Relaxed crystal structures

PdGa5 (I4/mcm), relaxed in PBEsol:
{"group": "I4/mcm", "cell": {"a": 6.382, "c": 9.944}, "sites": [["Pd", "4a", 0, 0, 0.25], ["Ga", "4c", 0, 0, 0], ["Ga", "16l", 0.1459, 0.6459, 0.139]]}

IrAl4Si (I4/mcm), relaxed in r2SCAN:
{"group": "I4/mcm", "cell": {"a": 6.347, "c": 9.582}, "sites": [["Ir", "4a", 0, 0, 0.25], ["Si", "4c", 0, 0, 0], ["Al", "16l", 0.1499, 0.6499, 0.1415]]}

IrAl4Ge (I4/mcm), relaxed in r2SCAN:
{"group": "I4/mcm", "cell": {"a": 6.387, "c": 9.821}, "sites": [["Ir", "4a", 0, 0, 0.25], ["Ge", "4c", 0, 0, 0], ["Al", "16l", 0.1485, 0.6485, 0.1448]]}

LiIrSi4 (I4/mcm), relaxed in r2SCAN:
{"group": "I4/mcm", "cell": {"a": 5.864, "c": 9.724}, "sites": [["Ir", "4a", 0, 0, 0.25], ["Li", "4c", 0, 0, 0], ["Si", "16l", 0.1452, 0.6452, 0.1327]]}

LiRhSi4 (I4/mcm), relaxed in r2SCAN:
{"group": "I4/mcm", "cell": {"a": 5.862, "c": 9.669}, "sites": [["Rh", "4a", 0, 0, 0.25], ["Li", "4c", 0, 0, 0], ["Si", "16l", 0.1457, 0.6457, 0.1338]]}

LiPtSi4 (I4/mcm), relaxed in r2SCAN:
{"group": "I4/mcm", "cell": {"a": 5.873, "c": 9.98}, "sites": [["Pt", "4a", 0, 0, 0.25], ["Li", "4c", 0, 0, 0], ["Si", "16l", 0.143, 0.643, 0.126]]}

PdAl5 (I4/mcm), relaxed in r2SCAN:
{"group": "I4/mcm", "cell": {"a": 6.345, "c": 10.002}, "sites": [["Pd", "4a", 0, 0, 0.25], ["Al", "4c", 0, 0, 0], ["Al", "16l", 0.1497, 0.6497, 0.1412]]}

LiCoSi4 (I4/mcm), relaxed in r2SCAN:
{"group": "I4/mcm", "cell": {"a": 5.621, "c": 9.57}, "sites": [["Co", "4a", 0, 0, 0.25], ["Li", "4c", 0, 0, 0], ["Si", "16l", 0.1527, 0.6527, 0.1381]]}
